Relaxed structures: R-3m YOF(0001) on F-43m BN(110)

4 cells of YOF(0001) on 5 of BN(110), with [1-210] along [001]; the film is strained by −2.7% and −4.6% in the plane and +3.9% along its normal. The learned potential PET-MAD placed the film on the substrate, for up to three pairs of terminations. DFT then relaxed up to 6 Å on each side of the interface, with the rest of the substrate held and the rest of the film rigid, and the same atoms of each slab alone.

The strained slab of R-3m YOF(0001) alone (24 F, 24 O and 24 Y atoms), relaxed in r2SCAN+rVV10:
72
Lattice="0 3.6106 0 -12.7653 0 0 0 0 32" pbc="T T F"
F -12.435 0.236 6.878
F -6.053 0.236 6.878
F -9.244 2.041 6.878
F -2.861 2.041 6.877
Y -10.296 0.236 8.014
Y -3.913 0.235 8.014
Y -7.104 2.041 8.014
Y -0.722 2.041 8.014
O -8.183 0.236 8.635
O -1.801 0.236 8.634
O -11.375 2.041 8.635
O -4.992 2.041 8.635
O -10.283 0.235 10.325
O -3.9 0.235 10.325
O -7.092 2.04 10.325
O -0.709 2.041 10.325
Y -8.169 0.235 10.944
Y -1.786 0.235 10.943
Y -11.36 2.041 10.943
Y -4.978 2.041 10.944
F -12.422 0.235 12.05
F -6.039 0.235 12.05
F -9.231 2.04 12.05
F -2.848 2.041 12.05
F -8.14 0.235 13.434
F -1.757 0.235 13.434
F -11.331 2.041 13.434
F -4.949 2.041 13.434
Y -12.399 0.235 14.541
Y -6.016 0.235 14.541
Y -9.208 2.041 14.541
Y -2.825 2.041 14.541
O -10.285 0.235 15.152
O -3.903 0.235 15.152
O -7.094 2.04 15.152
O -0.711 2.04 15.152
O -12.393 0.235 16.873
O -6.01 0.235 16.873
O -9.202 2.041 16.873
O -2.819 2.041 16.873
Y -10.278 0.236 17.485
Y -3.895 0.236 17.485
Y -7.087 2.041 17.485
Y -0.704 2.041 17.485
F -8.155 0.235 18.59
F -1.772 0.235 18.59
F -11.346 2.04 18.59
F -4.963 2.04 18.59
F -10.268 0.235 19.955
F -3.885 0.235 19.955
F -7.076 2.041 19.955
F -0.694 2.041 19.955
Y -8.137 0.235 21.073
Y -1.754 0.235 21.073
Y -11.328 2.041 21.073
Y -4.946 2.041 21.073
O -12.406 0.235 21.687
O -6.024 0.235 21.687
O -9.215 2.04 21.687
O -2.832 2.04 21.687
O -8.123 0.234 23.382
O -1.74 0.234 23.382
O -11.314 2.039 23.382
O -4.931 2.039 23.382
Y -12.393 0.234 24.007
Y -6.011 0.234 24.007
Y -9.202 2.039 24.007
Y -2.819 2.039 24.007
F -10.253 0.235 25.145
F -3.871 0.235 25.145
F -7.062 2.04 25.145
F -0.679 2.04 25.145
